Relaxed structures from a DFT study of CH2C(O)CHC(O)CO adsorbed on Cu(111)

They can include metastable forms and reference structures, such as a clean host or a free molecule. Learned potentials proposed many of the starting structures, and made any amorphous part.

A slab (C5Cu64H3O3), relaxed in rev-vdW-DF2 with the first 32 atoms held:
75
Lattice="10.2041 0 0 -5.102 8.837 0 0 0 22.5" pbc="T T F"
Cu 1.276 0.736 6
Cu 3.826 0.736 6
Cu 6.378 0.736 6
Cu 8.929 0.736 6
Cu 0 2.946 6
Cu 2.551 2.946 6
Cu 5.102 2.946 6
Cu 7.653 2.946 6
Cu -1.276 5.155 6
Cu 1.275 5.155 6
Cu 3.826 5.155 6
Cu 6.378 5.155 6
Cu -2.551 7.364 6
Cu 0 7.364 6
Cu 2.551 7.364 6
Cu 5.102 7.364 6
Cu 0 0 8.083
Cu 2.551 0 8.083
Cu 5.102 0 8.083
Cu 7.653 0 8.083
Cu -1.276 2.209 8.083
Cu 1.275 2.209 8.083
Cu 3.826 2.209 8.083
Cu 6.378 2.209 8.083
Cu -2.551 4.418 8.083
Cu 0 4.418 8.083
Cu 2.551 4.418 8.083
Cu 5.102 4.418 8.083
Cu -3.827 6.628 8.083
Cu -1.276 6.628 8.083
Cu 1.276 6.628 8.083
Cu 3.826 6.628 8.083
Cu 2.52 1.506 10.14
Cu 5.07 1.485 10.132
Cu 7.625 1.485 10.14
Cu 6.349 3.702 10.133
Cu -2.586 5.912 10.124
Cu -0.013 5.9 10.142
Cu -3.862 8.127 10.13
Cu -1.308 8.119 10.13
Cu -0.032 1.503 10.168
Cu -1.284 3.694 10.166
Cu 1.243 3.7 10.202
Cu 3.783 3.712 10.164
Cu 2.528 5.917 10.229
Cu 5.055 5.9 10.155
Cu 1.268 8.099 10.167
Cu 3.781 8.106 10.159
Cu 1.245 0.74 12.192
Cu 3.796 0.735 12.185
Cu 6.328 0.771 12.195
Cu 8.879 0.752 12.188
Cu 5.103 2.936 12.174
Cu 7.594 2.957 12.191
Cu -1.359 5.193 12.165
Cu 1.175 5.21 12.216
Cu 6.375 5.173 12.184
Cu -2.596 7.391 12.194
Cu -0.076 7.403 12.167
Cu 5.096 7.403 12.166
Cu -0.108 2.913 12.296
Cu 2.564 2.915 12.255
Cu 3.89 5.14 12.257
Cu 2.514 7.471 12.35
C 2.363 3.075 14.245
O 3.592 5.256 14.233
O 0.016 3.303 14.353
C 1.103 3.963 14.366
C 1.236 5.374 14.371
C 2.547 6.019 14.384
C 2.655 7.441 14.454
H 0.352 5.938 14.687
H 3.634 7.829 14.748
H 1.799 7.992 14.854
O 2.901 2.443 15.095

A slab (C5Cu64H3O3), relaxed in rev-vdW-DF2 with the first 32 atoms held:
75
Lattice="10.2041 0 0 -5.102 8.837 0 0 0 22.5" pbc="T T F"
Cu 1.276 0.736 6
Cu 3.826 0.736 6
Cu 6.378 0.736 6
Cu 8.929 0.736 6
Cu 0 2.946 6
Cu 2.551 2.946 6
Cu 5.102 2.946 6
Cu 7.653 2.946 6
Cu -1.276 5.155 6
Cu 1.275 5.155 6
Cu 3.826 5.155 6
Cu 6.378 5.155 6
Cu -2.551 7.364 6
Cu 0 7.364 6
Cu 2.551 7.364 6
Cu 5.102 7.364 6
Cu 0 0 8.083
Cu 2.551 0 8.083
Cu 5.102 0 8.083
Cu 7.653 0 8.083
Cu -1.276 2.209 8.083
Cu 1.275 2.209 8.083
Cu 3.826 2.209 8.083
Cu 6.378 2.209 8.083
Cu -2.551 4.418 8.083
Cu 0 4.418 8.083
Cu 2.551 4.418 8.083
Cu 5.102 4.418 8.083
Cu -3.827 6.628 8.083
Cu -1.276 6.628 8.083
Cu 1.276 6.628 8.083
Cu 3.826 6.628 8.083
Cu -0.022 1.488 10.146
Cu 7.616 1.492 10.125
Cu -1.299 3.701 10.139
Cu 1.261 3.686 10.15
Cu 3.79 3.692 10.144
Cu 6.35 3.703 10.135
Cu 2.526 5.907 10.14
Cu 5.085 5.909 10.133
Cu 3.806 8.124 10.133
Cu 2.518 1.485 10.206
Cu 5.049 1.478 10.152
Cu -2.574 5.923 10.151
Cu -0.028 5.923 10.163
Cu -3.833 8.128 10.176
Cu -1.314 8.108 10.233
Cu 1.227 8.11 10.162
Cu 1.13 0.757 12.225
Cu 6.367 0.778 12.179
Cu 8.846 0.763 12.18
Cu -0.042 2.986 12.197
Cu 5.095 2.992 12.176
Cu 7.621 2.968 12.194
Cu -1.298 5.137 12.175
Cu 1.27 5.163 12.185
Cu 3.817 5.206 12.186
Cu 6.337 5.154 12.194
Cu 2.553 7.386 12.192
Cu 5.033 7.372 12.183
Cu 3.837 0.785 12.254
Cu 2.545 3.049 12.284
Cu -2.667 7.316 12.285
Cu 0.067 7.354 12.278
O 1.283 0.885 14.247
C 2.785 2.745 14.238
O -0.352 7.149 14.208
C -1.5 7.756 14.348
C 3.64 0.389 14.41
C 2.504 1.227 14.374
C -2.714 7.006 14.379
H -2.581 5.945 14.613
H 4.59 0.822 14.738
H -3.611 7.48 14.778
O 3.095 3.494 15.114

A slab (C5Cu64H3O3), relaxed in rev-vdW-DF2 with the first 32 atoms held:
75
Lattice="10.2041 0 0 -5.102 8.837 0 0 0 22.5" pbc="T T F"
Cu 1.276 0.736 6
Cu 3.826 0.736 6
Cu 6.378 0.736 6
Cu 8.929 0.736 6
Cu 0 2.946 6
Cu 2.551 2.946 6
Cu 5.102 2.946 6
Cu 7.653 2.946 6
Cu -1.276 5.155 6
Cu 1.275 5.155 6
Cu 3.826 5.155 6
Cu 6.378 5.155 6
Cu -2.551 7.364 6
Cu 0 7.364 6
Cu 2.551 7.364 6
Cu 5.102 7.364 6
Cu 0 0 8.083
Cu 2.551 0 8.083
Cu 5.102 0 8.083
Cu 7.653 0 8.083
Cu -1.276 2.209 8.083
Cu 1.275 2.209 8.083
Cu 3.826 2.209 8.083
Cu 6.378 2.209 8.083
Cu -2.551 4.418 8.083
Cu 0 4.418 8.083
Cu 2.551 4.418 8.083
Cu 5.102 4.418 8.083
Cu -3.827 6.628 8.083
Cu -1.276 6.628 8.083
Cu 1.276 6.628 8.083
Cu 3.826 6.628 8.083
Cu -0.026 1.483 10.133
Cu 5.08 1.496 10.133
Cu 7.626 1.482 10.127
Cu -1.287 3.673 10.132
Cu 2.524 5.91 10.138
Cu 5.102 5.899 10.149
Cu -3.831 8.104 10.14
Cu 3.805 8.097 10.135
Cu 2.513 1.519 10.16
Cu 1.246 3.727 10.21
Cu 3.78 3.695 10.182
Cu 6.35 3.721 10.168
Cu -2.561 5.899 10.179
Cu -0.029 5.91 10.181
Cu -1.303 8.119 10.159
Cu 1.234 8.112 10.166
Cu -1.283 5.02 12.149
Cu 1.251 0.715 12.166
Cu 8.881 0.726 12.18
Cu 3.798 0.83 12.172
Cu 6.337 0.776 12.199
Cu -0.019 2.824 12.214
Cu 7.589 2.909 12.171
Cu 5.067 2.985 12.213
Cu 3.829 5.201 12.172
Cu 1.315 5.333 12.243
Cu -2.592 7.443 12.235
Cu 2.546 7.437 12.205
Cu 5.077 7.395 12.206
Cu -0.045 7.461 12.245
Cu 2.527 2.993 12.335
Cu 6.357 5.199 12.346
O 1.041 3.274 13.964
O -1.325 7.001 13.992
C 0.612 4.502 14.235
C 7.015 5.503 14.229
C -1.663 5.772 14.244
C -0.854 4.632 14.329
C 1.511 5.576 14.382
H -1.359 3.704 14.619
H 2.549 5.324 14.614
H 1.135 6.522 14.772
O 6.325 5.365 15.199

A slab (C5Cu64H3O3), relaxed in rev-vdW-DF2 with the first 32 atoms held:
75
Lattice="10.2041 0 0 -5.102 8.837 0 0 0 22.5" pbc="T T F"
Cu 1.276 0.736 6
Cu 3.826 0.736 6
Cu 6.378 0.736 6
Cu 8.929 0.736 6
Cu 0 2.946 6
Cu 2.551 2.946 6
Cu 5.102 2.946 6
Cu 7.653 2.946 6
Cu -1.276 5.155 6
Cu 1.275 5.155 6
Cu 3.826 5.155 6
Cu 6.378 5.155 6
Cu -2.551 7.364 6
Cu 0 7.364 6
Cu 2.551 7.364 6
Cu 5.102 7.364 6
Cu 0 0 8.083
Cu 2.551 0 8.083
Cu 5.102 0 8.083
Cu 7.653 0 8.083
Cu -1.276 2.209 8.083
Cu 1.275 2.209 8.083
Cu 3.826 2.209 8.083
Cu 6.378 2.209 8.083
Cu -2.551 4.418 8.083
Cu 0 4.418 8.083
Cu 2.551 4.418 8.083
Cu 5.102 4.418 8.083
Cu -3.827 6.628 8.083
Cu -1.276 6.628 8.083
Cu 1.276 6.628 8.083
Cu 3.826 6.628 8.083
Cu 5.056 1.478 10.14
Cu 7.618 1.471 10.132
Cu -1.297 3.685 10.123
Cu 1.247 3.713 10.134
Cu 6.353 3.698 10.135
Cu -2.589 5.881 10.132
Cu 1.23 8.108 10.148
Cu 3.808 8.121 10.137
Cu -0.004 1.483 10.166
Cu 2.527 1.489 10.159
Cu 3.813 3.726 10.159
Cu -0.025 5.935 10.163
Cu 2.551 5.907 10.18
Cu 5.08 5.936 10.213
Cu -3.846 8.118 10.184
Cu -1.315 8.112 10.179
Cu -2.594 7.23 12.148
Cu 1.257 0.829 12.248
Cu 3.808 0.824 12.236
Cu 6.342 0.766 12.201
Cu 8.868 0.814 12.204
Cu 5.064 2.929 12.162
Cu 7.634 2.938 12.185
Cu -0.019 2.985 12.205
Cu 2.518 3.037 12.168
Cu 6.337 5.043 12.221
Cu -1.273 5.11 12.163
Cu 1.245 5.199 12.215
Cu 2.491 7.408 12.174
Cu 5.005 7.545 12.243
Cu 3.792 5.192 12.32
Cu -0.036 7.409 12.343
O 2.551 0.383 14.001
O 5.305 5.475 13.989
C 5.731 6.705 14.232
C -0.674 7.744 14.228
C -2.204 7.993 14.24
C -3.004 6.844 14.306
C 4.829 7.781 14.373
H -2.492 5.918 14.595
H 3.795 7.525 14.621
H -4.999 8.728 14.762
O 0.026 7.668 15.197

A slab (C5Cu64H3O3), relaxed in rev-vdW-DF2 with the first 32 atoms held:
75
Lattice="10.2041 0 0 -5.102 8.837 0 0 0 22.5" pbc="T T F"
Cu 1.276 0.736 6
Cu 3.826 0.736 6
Cu 6.378 0.736 6
Cu 8.929 0.736 6
Cu 0 2.946 6
Cu 2.551 2.946 6
Cu 5.102 2.946 6
Cu 7.653 2.946 6
Cu -1.276 5.155 6
Cu 1.275 5.155 6
Cu 3.826 5.155 6
Cu 6.378 5.155 6
Cu -2.551 7.364 6
Cu 0 7.364 6
Cu 2.551 7.364 6
Cu 5.102 7.364 6
Cu 0 0 8.083
Cu 2.551 0 8.083
Cu 5.102 0 8.083
Cu 7.653 0 8.083
Cu -1.276 2.209 8.083
Cu 1.275 2.209 8.083
Cu 3.826 2.209 8.083
Cu 6.378 2.209 8.083
Cu -2.551 4.418 8.083
Cu 0 4.418 8.083
Cu 2.551 4.418 8.083
Cu 5.102 4.418 8.083
Cu -3.827 6.628 8.083
Cu -1.276 6.628 8.083
Cu 1.276 6.628 8.083
Cu 3.826 6.628 8.083
Cu -0.034 1.49 10.136
Cu 1.236 3.693 10.131
Cu -2.575 5.908 10.134
Cu 2.526 5.896 10.129
Cu 5.066 5.915 10.134
Cu -3.851 8.122 10.142
Cu 2.54 1.488 10.15
Cu 5.091 1.476 10.201
Cu 7.629 1.49 10.169
Cu -1.318 3.7 10.155
Cu 3.824 3.683 10.168
Cu 6.346 3.683 10.163
Cu -0.031 5.925 10.157
Cu -1.287 8.129 10.2
Cu 1.228 8.087 10.155
Cu 3.794 8.145 10.156
Cu 6.412 0.623 12.157
Cu 1.242 0.764 12.177
Cu 3.728 0.831 12.239
Cu -0.03 2.986 12.197
Cu 2.488 3.012 12.187
Cu 7.628 3.047 12.231
Cu -1.324 5.174 12.185
Cu 1.245 5.161 12.186
Cu 3.799 5.171 12.213
Cu 6.322 5.216 12.169
Cu 2.557 7.315 12.164
Cu -2.625 7.373 12.186
Cu 5.067 7.387 12.204
Cu 8.971 0.776 12.295
Cu 5.069 2.984 12.275
Cu -0.094 7.29 12.348
O 6.644 2.586 14.062
O 4.1 0.89 14.179
C 8.612 1.228 14.21
C 7.063 1.386 14.268
C 6.378 0.167 14.379
C -0.592 7.385 14.416
C -0.165 8.752 14.354
H -1.654 7.236 14.638
H 1.908 8.147 14.641
H 0.078 6.657 14.881
O 9.352 1.292 15.145
